Relaxed structures from a DFT study of Ga on Te's site in free-standing monolayer GaTe

They can include metastable forms and reference structures, such as a clean host or a free molecule. Learned potentials proposed many of the starting structures, and made any amorphous part.

A slab (Ga73Te71, charge +1), relaxed in HSE06:
144
Lattice="24.5458 0 0 -12.2729 21.2573 0 0 0 21" pbc="T T F"
Te -10.169 20.014 7.939
Te 10.169 20.015 7.94
Te -8.162 16.502 8.044
Te 8.163 16.502 8.044
Te 12.273 16.509 8.037
Te 0 2.287 8.139
Te 4.107 2.352 8.081
Te 8.183 2.366 8.085
Te 12.273 2.366 8.091
Te 16.363 2.366 8.084
Te 20.439 2.352 8.08
Te -2.034 5.93 8.088
Te 2.034 5.93 8.088
Te 6.134 5.905 8.093
Te 10.227 5.902 8.086
Te 14.319 5.902 8.086
Te 18.412 5.905 8.093
Te 8.179 9.44 8.076
Te 12.273 9.437 8.073
Te 16.367 9.44 8.076
Te -4.086 9.45 8.078
Te 0 9.466 8.082
Te 4.086 9.45 8.078
Te -6.126 12.979 8.064
Te -2.044 12.997 8.076
Te 2.044 12.997 8.076
Te 6.126 12.979 8.064
Te 10.223 12.973 8.054
Te 14.323 12.973 8.054
Te -4.083 16.533 8.066
Te 0 16.54 8.074
Te 4.084 16.533 8.066
Te -6.123 20.073 8.06
Te -2.043 20.082 8.077
Te 2.043 20.082 8.077
Te 6.123 20.074 8.06
Ga 12.274 21.022 9.208
Ga 8.187 -0.001 9.331
Ga 12.273 0.001 9.339
Ga 16.359 0 9.331
Ga 2.06 3.547 9.258
Ga 6.149 3.545 9.342
Ga 10.229 3.546 9.345
Ga 14.316 3.546 9.344
Ga 18.397 3.545 9.341
Ga 22.486 3.548 9.259
Ga -4.101 7.102 9.337
Ga 0 7.125 9.344
Ga 4.102 7.102 9.337
Ga 8.189 7.089 9.34
Ga 12.273 7.085 9.339
Ga 16.356 7.089 9.339
Ga -2.051 10.645 9.336
Ga 2.051 10.645 9.336
Ga 6.14 10.628 9.329
Ga 10.229 10.621 9.324
Ga 14.316 10.621 9.324
Ga 18.406 10.629 9.329
Ga 8.178 14.149 9.311
Ga 12.273 14.149 9.301
Ga 16.368 14.149 9.311
Ga -4.093 14.175 9.325
Ga 0 14.181 9.331
Ga 4.094 14.175 9.325
Ga -10.212 17.685 9.27
Ga -6.135 17.704 9.309
Ga -2.044 17.718 9.328
Ga 2.045 17.718 9.328
Ga 6.135 17.704 9.309
Ga 10.213 17.685 9.27
Ga -8.193 21.216 9.288
Ga 8.193 21.216 9.288
Ga 2.153 3.714 11.745
Ga 22.393 3.715 11.745
Ga 10.221 17.692 11.728
Ga 14.325 17.692 11.728
Ga 12.274 21.053 11.654
Ga -8.21 21.241 11.741
Ga 8.21 21.241 11.741
Ga 8.178 0.003 11.783
Ga 12.273 0.002 11.791
Ga 16.367 0.003 11.783
Ga 10.226 3.548 11.798
Ga 14.32 3.548 11.798
Ga 6.143 3.557 11.797
Ga 18.403 3.557 11.796
Ga 0 7.143 11.794
Ga 4.125 7.136 11.792
Ga 8.194 7.094 11.793
Ga 12.273 7.088 11.792
Ga 16.351 7.094 11.793
Ga 20.42 7.136 11.792
Ga 6.149 10.643 11.782
Ga 10.231 10.627 11.778
Ga 14.315 10.627 11.778
Ga 18.397 10.643 11.782
Ga -2.054 10.657 11.789
Ga 2.054 10.657 11.789
Ga -4.098 14.184 11.778
Ga 0 14.188 11.783
Ga 4.098 14.184 11.778
Ga 8.185 14.161 11.763
Ga 12.273 14.154 11.753
Ga 16.361 14.16 11.763
Ga -6.144 17.714 11.762
Ga -2.047 17.722 11.781
Ga 2.048 17.722 11.781
Ga 6.144 17.715 11.762
Ga 0 2.274 11.881
Te 4.034 2.356 13.011
Te 12.273 2.362 13.05
Te 20.512 2.356 13.011
Te 6.134 5.912 13.049
Te 18.412 5.912 13.049
Te 12.273 9.45 13.039
Te 8.184 9.454 13.042
Te 16.362 9.454 13.042
Te -6.141 13.001 13.034
Te -2.049 13.013 13.039
Te 2.05 13.013 13.04
Te 6.141 13.001 13.034
Te 10.23 12.992 13.023
Te 14.316 12.991 13.023
Te -8.189 16.528 13.007
Te -4.101 16.547 13.029
Te 0 16.547 13.038
Te 4.101 16.547 13.029
Te 8.189 16.528 13.007
Te 12.273 16.531 12.981
Te -10.236 20.05 13.007
Te -6.163 20.087 13.011
Te -2.053 20.081 13.041
Te 2.053 20.081 13.041
Te 6.163 20.087 13.011
Te 10.237 20.051 13.007
Te 8.17 2.359 13.052
Te 16.376 2.359 13.052
Te 10.228 5.907 13.052
Te 14.318 5.907 13.052
Te -2.048 5.965 13.061
Te 2.048 5.964 13.06
Te -4.098 9.478 13.051
Te 0 9.486 13.05
Te 4.098 9.478 13.051

A slab (Ga73Te71, charge -1), relaxed in r2SCAN+rVV10:
144
Lattice="24.3866 0 0 -12.1933 21.1194 0 0 0 21" pbc="T T F"
Te 4.062 2.346 8.01
Te 8.128 2.35 8.005
Te 12.194 2.347 7.993
Te 20.327 2.348 8.012
Te 16.259 2.35 8.004
Te -2.029 5.865 8.011
Te 2.029 5.867 8.007
Te 6.086 5.862 8.015
Te 10.159 5.868 7.996
Te 14.228 5.868 7.997
Te 18.301 5.862 8.015
Te -4.065 9.386 8.004
Te 0 9.371 8.026
Te 4.066 9.387 8.004
Te 8.128 9.387 7.996
Te 12.194 9.389 7.993
Te 16.26 9.387 7.997
Te -6.095 12.91 7.994
Te -2.031 12.905 8.002
Te 2.031 12.906 8.001
Te 6.096 12.91 7.993
Te 10.162 12.912 7.998
Te 14.225 12.912 7.998
Te -8.131 16.429 8.006
Te -4.066 16.43 8.003
Te 0 16.428 8.001
Te 4.067 16.431 8.002
Te 8.132 16.43 8.005
Te 12.194 16.441 8.016
Te -2.035 19.949 8.002
Te 2.035 19.949 8.001
Te -10.164 19.953 8.018
Te -6.112 19.957 8.028
Te 6.113 19.957 8.027
Te 10.165 19.954 8.016
Te 0.001 2.349 8.159
Ga 4.039 0.017 9.292
Ga 8.124 0.005 9.264
Ga 12.194 0.002 9.255
Ga 16.262 0.005 9.263
Ga 20.348 0.018 9.292
Ga 6.083 3.507 9.271
Ga 10.162 3.519 9.253
Ga 14.226 3.519 9.253
Ga 18.304 3.508 9.272
Ga -4.045 7.037 9.271
Ga 0.001 7.012 9.289
Ga 4.045 7.037 9.27
Ga 8.121 7.037 9.256
Ga 12.193 7.041 9.25
Ga 16.266 7.037 9.256
Ga -6.094 10.563 9.254
Ga -2.032 10.556 9.264
Ga 2.033 10.557 9.263
Ga 6.095 10.564 9.253
Ga 10.16 10.563 9.25
Ga 14.227 10.563 9.251
Ga -8.126 14.084 9.255
Ga -4.064 14.082 9.257
Ga 0 14.08 9.257
Ga 4.064 14.082 9.255
Ga 8.127 14.084 9.254
Ga 12.194 14.092 9.257
Ga -10.156 17.62 9.275
Ga -6.101 17.604 9.265
Ga -2.033 17.602 9.258
Ga 2.034 17.603 9.257
Ga 6.102 17.604 9.264
Ga 10.157 17.62 9.274
Ga 22.307 3.55 9.39
Ga 2.084 3.553 9.385
Ga 12.193 21.07 9.396
Ga 4.039 0.019 11.725
Ga 8.129 0.005 11.69
Ga 12.194 0.002 11.682
Ga 16.258 0.005 11.689
Ga 20.349 0.019 11.725
Ga 6.099 3.508 11.698
Ga 10.168 3.519 11.678
Ga 14.219 3.519 11.678
Ga 18.286 3.508 11.699
Ga 0.001 7.009 11.722
Ga 8.124 7.039 11.681
Ga 12.194 7.041 11.676
Ga 16.263 7.039 11.681
Ga -4.054 7.051 11.698
Ga 4.053 7.05 11.697
Ga -6.097 10.568 11.679
Ga -2.034 10.56 11.689
Ga 2.034 10.56 11.688
Ga 6.098 10.568 11.678
Ga 10.161 10.562 11.676
Ga 14.226 10.562 11.676
Ga -8.123 14.077 11.68
Ga -4.064 14.081 11.684
Ga 0 14.081 11.683
Ga 4.064 14.082 11.682
Ga 8.123 14.078 11.679
Ga 12.193 14.088 11.683
Ga -10.147 17.604 11.702
Ga -6.099 17.6 11.691
Ga -2.032 17.602 11.684
Ga 2.033 17.602 11.683
Ga 6.1 17.601 11.69
Ga 10.148 17.605 11.701
Ga -2.026 3.517 11.844
Ga 2.024 3.518 11.838
Ga 0.001 0.007 11.852
Ga -0.001 2.348 12.336
Te 12.193 2.348 12.941
Te 8.153 2.352 12.946
Te 16.234 2.351 12.945
Te 6.1 5.87 12.94
Te 10.164 5.869 12.934
Te 14.223 5.869 12.934
Te 18.287 5.87 12.941
Te -4.078 9.407 12.946
Te 0.001 9.391 12.939
Te 4.078 9.407 12.944
Te 8.131 9.39 12.934
Te 12.193 9.388 12.933
Te 16.256 9.39 12.935
Te -6.095 12.908 12.942
Te -2.031 12.912 12.942
Te 2.032 12.912 12.941
Te 6.096 12.908 12.94
Te 10.16 12.905 12.934
Te 14.226 12.906 12.935
Te -8.118 16.405 12.948
Te -4.06 16.426 12.942
Te 0.001 16.428 12.939
Te 4.061 16.426 12.941
Te 8.119 16.406 12.947
Te 12.193 16.424 12.945
Te -6.092 19.946 12.942
Te -2.028 19.946 12.942
Te 2.029 19.946 12.942
Te 6.093 19.946 12.942
Te 4.12 2.349 13.004
Te 20.264 2.348 13.006
Te -2.059 5.918 13.004
Te 2.06 5.917 13.004
Te -10.129 19.897 13.007
Te 10.13 19.898 13.007

A slab (Ga73Te71, charge -1), relaxed in HSE06:
144
Lattice="24.5458 0 0 -12.2729 21.2573 0 0 0 21" pbc="T T F"
Te 4.087 2.359 8.003
Te 8.181 2.362 7.997
Te 12.273 2.359 7.986
Te 16.366 2.363 7.998
Te 20.46 2.36 8.006
Te -2.042 5.901 8.005
Te 2.042 5.903 8.002
Te 6.126 5.898 8.007
Te 10.225 5.904 7.988
Te 14.321 5.904 7.989
Te 18.42 5.898 8.008
Te -4.091 9.446 7.998
Te 0 9.431 8.019
Te 4.092 9.447 7.997
Te 8.18 9.446 7.988
Te 12.273 9.448 7.985
Te 16.366 9.446 7.989
Te -6.134 12.992 7.986
Te -2.044 12.989 7.995
Te 2.044 12.989 7.995
Te 6.135 12.992 7.986
Te 10.228 12.993 7.989
Te 14.318 12.993 7.989
Te -8.183 16.534 7.998
Te -4.092 16.536 7.996
Te 0 16.534 7.994
Te 4.093 16.536 7.996
Te 8.184 16.535 7.999
Te 12.273 16.546 8.008
Te -10.23 20.082 8.01
Te -6.151 20.085 8.019
Te -2.048 20.076 7.995
Te 2.049 20.077 7.996
Te 6.152 20.085 8.021
Te 10.23 20.082 8.01
Te 0.001 2.363 8.16
Ga 8.177 0.002 9.249
Ga 12.273 0 9.242
Ga 10.227 3.539 9.238
Ga 14.319 3.539 9.239
Ga 8.174 7.081 9.24
Ga 12.273 7.084 9.235
Ga 16.372 7.081 9.241
Ga -6.133 10.63 9.238
Ga -2.045 10.624 9.249
Ga 2.046 10.624 9.249
Ga 6.134 10.631 9.238
Ga 10.226 10.629 9.235
Ga 14.32 10.629 9.235
Ga -8.179 14.174 9.239
Ga -4.09 14.172 9.242
Ga 0 14.171 9.244
Ga 4.091 14.172 9.242
Ga 8.179 14.174 9.239
Ga 12.273 14.181 9.241
Ga -6.141 17.717 9.25
Ga -2.046 17.715 9.244
Ga 2.047 17.715 9.244
Ga 4.066 0.015 9.278
Ga 16.369 0.002 9.25
Ga 20.479 0.015 9.279
Ga 6.122 3.528 9.255
Ga 18.425 3.528 9.257
Ga -4.071 7.08 9.256
Ga 0 7.057 9.276
Ga 4.071 7.08 9.255
Ga -10.222 17.734 9.258
Ga 6.141 17.717 9.25
Ga 10.223 17.734 9.259
Ga 2.099 3.575 9.378
Ga 22.45 3.572 9.383
Ga 12.272 21.202 9.388
Ga 4.068 0.014 11.737
Ga 8.183 0.002 11.701
Ga 12.273 -0.001 11.694
Ga 16.363 0.002 11.702
Ga 20.479 0.014 11.738
Ga 6.141 3.53 11.708
Ga 10.234 3.54 11.689
Ga 14.311 3.54 11.689
Ga 18.404 3.531 11.709
Ga -4.082 7.096 11.709
Ga 0.001 7.058 11.735
Ga 4.082 7.096 11.708
Ga 8.178 7.083 11.691
Ga 12.273 7.085 11.687
Ga 16.368 7.083 11.692
Ga -6.137 10.636 11.689
Ga -2.047 10.628 11.7
Ga 2.048 10.629 11.7
Ga 6.138 10.636 11.689
Ga 10.227 10.628 11.687
Ga 14.319 10.629 11.687
Ga -8.176 14.166 11.689
Ga -4.09 14.172 11.694
Ga 0 14.172 11.696
Ga 4.091 14.172 11.694
Ga 8.176 14.167 11.69
Ga 12.273 14.175 11.693
Ga -10.213 17.714 11.71
Ga -6.138 17.713 11.701
Ga -2.045 17.714 11.696
Ga 2.045 17.714 11.696
Ga 6.138 17.712 11.702
Ga 10.214 17.715 11.711
Ga -2.049 3.544 11.863
Ga 2.048 3.544 11.857
Ga 12.274 21.252 11.869
Ga 0 2.361 12.361
Te 8.207 2.364 12.948
Te 12.273 2.361 12.945
Te 16.338 2.364 12.949
Te 6.141 5.908 12.943
Te 10.23 5.906 12.937
Te 14.315 5.906 12.938
Te 18.404 5.908 12.945
Te 8.184 9.45 12.937
Te 12.273 9.448 12.936
Te 16.362 9.45 12.938
Te -4.105 9.468 12.949
Te 0 9.455 12.946
Te 4.106 9.468 12.948
Te -6.136 12.99 12.945
Te -2.045 12.995 12.946
Te 2.046 12.995 12.946
Te 6.136 12.99 12.945
Te 10.226 12.987 12.938
Te 14.32 12.987 12.938
Te -4.087 16.531 12.946
Te 0 16.533 12.945
Te 4.087 16.531 12.947
Te 12.273 16.526 12.947
Te -6.129 20.072 12.947
Te -2.041 20.074 12.946
Te 2.041 20.074 12.947
Te 6.13 20.072 12.948
Te 4.156 2.361 13.011
Te 20.388 2.36 13.014
Te -2.076 5.963 13.012
Te 2.076 5.962 13.011
Te -8.17 16.509 12.95
Te 8.171 16.509 12.95
Te -10.19 20.018 13.014
Te 10.191 20.019 13.015

A slab (Ga73Te71, charge -2, net moment 1 μB), relaxed in r2SCAN+rVV10:
144
Lattice="24.3866 0 0 -12.1933 21.1194 0 0 0 21" pbc="T T F"
Te 4.045 2.344 8.025
Te 8.122 2.347 8
Te 12.193 2.345 7.987
Te 16.266 2.347 8.001
Te 20.342 2.345 8.025
Te -2.021 5.852 8.027
Te 2.021 5.852 8.025
Te 6.078 5.856 8.013
Te 10.156 5.865 7.989
Te 14.231 5.865 7.989
Te 18.309 5.857 8.012
Te -4.06 9.381 7.999
Te 0 9.362 8.03
Te 4.061 9.382 7.999
Te 8.125 9.383 7.989
Te 12.194 9.387 7.985
Te 16.262 9.384 7.989
Te -6.095 12.908 7.987
Te -2.03 12.903 7.997
Te 2.031 12.903 7.998
Te 6.096 12.908 7.987
Te 10.162 12.912 7.99
Te 14.225 12.912 7.99
Te -8.132 16.433 7.999
Te -4.067 16.43 7.998
Te 0.001 16.427 7.997
Te 4.068 16.43 7.998
Te 8.133 16.434 8
Te 12.194 16.448 8.01
Te -2.036 19.948 7.998
Te 2.037 19.948 7.997
Te -10.169 19.964 8.029
Te -6.117 19.959 8.027
Te 6.118 19.959 8.029
Te 10.169 19.964 8.027
Te 0 2.35 8.169
Ga 12.194 0 9.248
Ga 10.156 3.513 9.244
Ga 14.231 3.513 9.244
Ga 8.112 7.03 9.247
Ga 12.193 7.036 9.239
Ga 16.275 7.03 9.247
Ga -6.087 10.559 9.244
Ga 6.088 10.559 9.244
Ga 10.157 10.562 9.239
Ga 14.23 10.562 9.239
Ga -8.125 14.089 9.244
Ga -4.063 14.08 9.248
Ga 4.064 14.081 9.248
Ga 8.126 14.089 9.244
Ga 12.194 14.101 9.247
Ga 4.031 0.02 9.307
Ga 8.118 0.003 9.26
Ga 16.268 0.003 9.261
Ga 20.357 0.021 9.308
Ga 6.068 3.498 9.272
Ga 18.32 3.499 9.272
Ga -4.031 7.028 9.272
Ga 0 7 9.308
Ga 4.031 7.028 9.271
Ga -2.029 10.55 9.261
Ga 2.029 10.55 9.261
Ga 0 14.078 9.251
Ga -10.157 17.634 9.271
Ga -6.103 17.609 9.26
Ga -2.035 17.602 9.251
Ga 2.036 17.602 9.251
Ga 6.104 17.608 9.261
Ga 10.158 17.635 9.272
Ga 2.055 3.534 9.462
Ga 22.333 3.533 9.463
Ga 12.192 21.1 9.462
Ga 4.031 0.021 11.742
Ga 8.124 0.003 11.687
Ga 12.194 -0.001 11.675
Ga 16.263 0.003 11.687
Ga 20.358 0.022 11.743
Ga 6.077 3.494 11.698
Ga 10.163 3.513 11.669
Ga 14.224 3.513 11.669
Ga 18.31 3.495 11.698
Ga -4.032 7.038 11.698
Ga 0 6.998 11.743
Ga 4.032 7.038 11.698
Ga 8.113 7.031 11.673
Ga 12.193 7.037 11.665
Ga 16.273 7.031 11.673
Ga -6.09 10.565 11.669
Ga -2.031 10.555 11.687
Ga 2.032 10.555 11.687
Ga 6.091 10.565 11.669
Ga 10.158 10.561 11.665
Ga 14.228 10.562 11.665
Ga -8.121 14.083 11.669
Ga -4.063 14.081 11.675
Ga 0 14.079 11.677
Ga 4.063 14.081 11.675
Ga 8.122 14.084 11.669
Ga 12.194 14.098 11.673
Ga -10.149 17.628 11.698
Ga -6.101 17.603 11.687
Ga -2.034 17.601 11.677
Ga 2.035 17.602 11.677
Ga 6.101 17.603 11.687
Ga 10.15 17.629 11.698
Ga 0.002 0.165 11.924
Ga -1.889 3.439 11.925
Ga 1.887 3.438 11.924
Ga -0.002 2.347 12.943
Te 12.193 2.347 12.93
Te 8.152 2.351 12.937
Te 16.234 2.351 12.937
Te 6.096 5.866 12.931
Te 10.163 5.867 12.92
Te 14.224 5.867 12.92
Te 18.291 5.867 12.932
Te -4.079 9.406 12.938
Te 0 9.4 12.942
Te 4.08 9.406 12.938
Te 8.13 9.388 12.92
Te 12.193 9.387 12.917
Te 16.257 9.388 12.92
Te -6.096 12.907 12.929
Te -2.032 12.913 12.934
Te 2.033 12.912 12.933
Te 6.097 12.907 12.929
Te 10.161 12.905 12.919
Te 14.227 12.905 12.92
Te -8.119 16.404 12.938
Te -4.06 16.423 12.933
Te 0 16.427 12.93
Te 4.06 16.423 12.933
Te 8.121 16.405 12.937
Te 12.194 16.427 12.934
Te -6.084 19.939 12.944
Te -2.027 19.945 12.933
Te 2.027 19.945 12.934
Te 6.085 19.94 12.943
Te 4.119 2.346 13.014
Te 20.266 2.347 13.015
Te -2.06 5.917 13.015
Te 2.06 5.916 13.015
Te -10.131 19.898 13.012
Te 10.133 19.899 13.013

A slab (Ga73Te71, charge +2, net moment 1 μB), relaxed in HSE06:
144
Lattice="24.5458 0 0 -12.2729 21.2573 0 0 0 21" pbc="T T F"
Te 4.196 2.333 7.926
Te 2.059 6.016 7.937
Te -10.15 20 7.925
Te 10.138 20.009 7.937
Te 8.227 2.364 8.037
Te 6.155 5.919 8.041
Te 4.104 9.485 8.043
Te -8.161 16.494 8.037
Te 8.156 16.504 8.043
Te 12.27 16.51 8.041
Te -6.11 20.061 8.026
Te 20.435 2.338 8.114
Te 12.292 2.363 8.072
Te 16.368 2.361 8.082
Te -2.035 5.934 8.114
Te 10.244 5.908 8.058
Te 14.325 5.904 8.083
Te 18.408 5.905 8.099
Te -4.088 9.445 8.081
Te 12.281 9.443 8.067
Te 16.368 9.442 8.083
Te -0.006 9.475 8.063
Te 8.191 9.455 8.052
Te -6.128 12.973 8.072
Te -2.048 12.993 8.071
Te 2.041 13.002 8.062
Te 6.132 12.993 8.052
Te 10.226 12.979 8.051
Te 14.324 12.975 8.057
Te -4.083 16.525 8.056
Te -0.002 16.535 8.065
Te 4.079 16.532 8.062
Te -2.034 20.074 8.056
Te 2.042 20.077 8.071
Te 6.111 20.068 8.063
Te 0.093 2.308 8.32
Ga 22.472 3.559 9.222
Ga 2.335 3.709 9.161
Ga 12.274 20.923 9.161
Ga -8.156 21.242 9.24
Ga 8.2 0.002 9.299
Ga 12.271 0.001 9.328
Ga 6.194 3.549 9.271
Ga 14.316 3.55 9.342
Ga 10.253 3.554 9.32
Ga 0.047 7.136 9.312
Ga 4.124 7.133 9.275
Ga 8.207 7.1 9.307
Ga 12.275 7.091 9.331
Ga 16.347 7.096 9.349
Ga -2.053 10.648 9.337
Ga 6.157 10.643 9.314
Ga 10.235 10.624 9.319
Ga 14.315 10.624 9.331
Ga 18.402 10.627 9.342
Ga 2.058 10.651 9.316
Ga 8.18 14.146 9.313
Ga 12.273 14.142 9.307
Ga 16.367 14.144 9.32
Ga -4.093 14.173 9.328
Ga -0.002 14.179 9.327
Ga 4.092 14.171 9.32
Ga -6.129 17.698 9.299
Ga -2.045 17.714 9.32
Ga 2.038 17.713 9.327
Ga 6.123 17.692 9.316
Ga 10.203 17.663 9.275
Ga 14.342 17.661 9.271
Ga 8.162 21.191 9.312
Ga 4.071 21.254 9.337
Ga 18.368 3.558 9.354
Ga 20.421 7.115 9.354
Ga 0.057 2.328 11.17
Ga 2.233 3.738 11.633
Ga 12.197 20.997 11.633
Ga 4.074 0.01 11.693
Ga 6.145 3.556 11.731
Ga 22.242 3.693 11.74
Ga 4.12 7.125 11.737
Ga 10.208 17.67 11.737
Ga 14.312 17.701 11.731
Ga 8.176 0.007 11.751
Ga 12.26 0.002 11.781
Ga 10.226 3.555 11.773
Ga 14.301 3.551 11.797
Ga 18.339 3.572 11.81
Ga 0.032 7.127 11.761
Ga 8.2 7.099 11.76
Ga 12.266 7.093 11.785
Ga 16.334 7.103 11.804
Ga 20.394 7.132 11.81
Ga 2.055 10.648 11.769
Ga 6.153 10.64 11.766
Ga 10.231 10.627 11.773
Ga 14.309 10.631 11.785
Ga 18.394 10.639 11.797
Ga -2.053 10.65 11.79
Ga 12.27 14.149 11.76
Ga -4.099 14.182 11.781
Ga -0.004 14.181 11.78
Ga 4.091 14.171 11.774
Ga 8.181 14.151 11.766
Ga 16.353 14.167 11.773
Ga -6.145 17.716 11.751
Ga -2.054 17.719 11.773
Ga 2.036 17.713 11.78
Ga 6.125 17.697 11.769
Ga 8.162 21.209 11.761
Ga 4.069 21.253 11.79
Te 20.459 2.331 13.036
Te 4.037 2.368 12.968
Te 8.159 2.366 13.011
Te 12.258 2.362 13.043
Te -2.016 5.917 13.036
Te 2.055 5.929 13.032
Te 6.129 5.905 12.99
Te 10.219 5.907 13.037
Te 8.182 9.448 13.03
Te 0.003 9.458 13.032
Te 4.097 9.456 13.019
Te 12.268 9.45 13.042
Te -6.144 13.004 13.043
Te -2.051 13.004 13.042
Te 2.043 12.996 13.033
Te 6.135 12.991 13.033
Te 10.227 12.99 13.029
Te 14.312 12.997 13.036
Te -0.011 16.54 13.037
Te 4.086 16.533 13.033
Te 8.178 16.524 13.018
Te 12.269 16.54 12.989
Te -8.197 16.552 13.011
Te -4.108 16.55 13.027
Te -10.259 20.12 12.968
Te -6.178 20.1 12.979
Te -2.069 20.083 13.027
Te 2.032 20.075 13.043
Te 6.13 20.069 13.032
Te 10.211 20.056 13.032
Te 16.348 2.351 13.07
Te 14.306 5.907 13.057
Te 18.397 5.912 13.075
Te -4.09 9.467 13.07
Te 16.356 9.458 13.057

A slab (Ga73Te71, charge +1, net moment 2 μB), relaxed in HSE06:
144
Lattice="24.5458 0 0 -12.2729 21.2573 0 0 0 21" pbc="T T F"
Te 4.13 2.346 7.995
Te 20.417 2.346 7.992
Te 8.196 2.359 8.032
Te 12.273 2.36 8.039
Te 16.35 2.359 8.03
Te -2.05 5.946 7.992
Te 2.053 5.945 7.995
Te 6.145 5.909 8.034
Te 10.232 5.905 8.038
Te 14.315 5.905 8.036
Te 18.402 5.909 8.031
Te 12.273 9.447 8.04
Te -4.095 9.461 8.03
Te 0.002 9.465 8.028
Te 4.097 9.46 8.032
Te 8.186 9.45 8.039
Te 16.362 9.45 8.036
Te -6.134 12.991 8.039
Te -2.044 12.996 8.04
Te 2.047 12.996 8.041
Te 6.136 12.991 8.041
Te 10.227 12.986 8.039
Te 14.32 12.987 8.038
Te -8.173 16.522 8.032
Te -4.086 16.531 8.041
Te 0.001 16.533 8.043
Te 4.087 16.53 8.041
Te 8.174 16.521 8.032
Te 12.274 16.523 8.034
Te -10.195 20.051 7.995
Te -6.121 20.067 8.029
Te -2.04 20.073 8.041
Te 2.041 20.073 8.04
Te 6.122 20.066 8.028
Te 10.197 20.05 7.995
Te 0.001 2.361 8.058
Ga 2.107 3.577 9.192
Ga 22.44 3.578 9.187
Ga 12.274 21.187 9.192
Ga 8.193 -0.001 9.29
Ga 12.273 0 9.297
Ga 16.354 -0.001 9.289
Ga 6.159 3.546 9.276
Ga 10.236 3.547 9.293
Ga 14.311 3.547 9.292
Ga 18.388 3.545 9.273
Ga 0.001 7.106 9.263
Ga 4.105 7.103 9.275
Ga 8.194 7.092 9.292
Ga 12.274 7.088 9.295
Ga 16.353 7.092 9.289
Ga 20.442 7.103 9.273
Ga -2.049 10.638 9.289
Ga 2.052 10.637 9.29
Ga 6.145 10.633 9.295
Ga 10.231 10.626 9.297
Ga 14.316 10.626 9.295
Ga 18.402 10.633 9.292
Ga -4.091 14.171 9.297
Ga 0.001 14.174 9.298
Ga 4.093 14.17 9.298
Ga 8.183 14.162 9.295
Ga 12.274 14.158 9.292
Ga 16.365 14.162 9.293
Ga -6.13 17.705 9.29
Ga -2.042 17.713 9.298
Ga 2.044 17.712 9.298
Ga 6.132 17.705 9.29
Ga 10.22 17.693 9.275
Ga 14.327 17.693 9.276
Ga -8.163 21.247 9.264
Ga 8.165 21.247 9.263
Ga 8.19 0 11.743
Ga 12.274 0 11.75
Ga 16.358 -0.001 11.741
Ga 10.237 3.548 11.746
Ga 14.311 3.548 11.745
Ga 2.216 3.64 11.665
Ga 6.17 3.552 11.732
Ga 18.378 3.551 11.729
Ga 22.331 3.64 11.661
Ga 0.001 7.095 11.715
Ga 4.116 7.109 11.731
Ga 8.196 7.093 11.745
Ga 12.274 7.088 11.749
Ga 16.352 7.093 11.742
Ga 20.432 7.109 11.729
Ga -2.048 10.634 11.741
Ga 2.05 10.634 11.743
Ga 6.146 10.632 11.747
Ga 10.231 10.626 11.75
Ga 14.316 10.626 11.749
Ga 18.402 10.632 11.745
Ga -4.091 14.171 11.75
Ga 8.184 14.161 11.747
Ga 12.274 14.156 11.745
Ga 16.364 14.161 11.746
Ga -6.133 17.708 11.743
Ga 6.134 17.708 11.743
Ga 10.22 17.681 11.731
Ga 14.328 17.68 11.732
Ga 12.274 21.061 11.666
Ga -8.173 21.252 11.717
Ga 8.174 21.252 11.715
Ga 0.001 14.173 11.751
Ga 4.093 14.171 11.751
Ga -2.043 17.713 11.751
Ga 2.045 17.713 11.751
Ga 0 2.362 11.905
Te 4.097 2.358 12.982
Te 8.188 2.361 13.001
Te 12.274 2.362 13.005
Te 16.36 2.36 12.999
Te 20.451 2.358 12.979
Te -2.044 5.91 12.979
Te 2.045 5.91 12.981
Te 6.137 5.905 12.99
Te 10.23 5.905 13.005
Te 14.319 5.905 13.003
Te 18.41 5.904 12.986
Te 0.001 9.438 12.987
Te 8.184 9.448 13.006
Te 12.274 9.447 13.006
Te 16.364 9.447 13.003
Te -4.092 9.452 12.999
Te 4.094 9.451 13.001
Te -6.136 12.989 13.005
Te -2.044 12.988 13.003
Te 2.046 12.988 13.005
Te 6.138 12.99 13.007
Te 10.229 12.989 13.006
Te 14.319 12.988 13.005
Te -8.178 16.528 13.001
Te -4.092 16.534 13.004
Te 0.001 16.533 13.008
Te 4.093 16.535 13.004
Te 8.18 16.529 13.001
Te 12.273 16.533 12.99
Te -10.221 20.073 12.982
Te -6.143 20.08 12.988
Te -2.047 20.076 13.004
Te 2.049 20.077 13.003
Te 6.145 20.081 12.987
Te 10.222 20.074 12.98
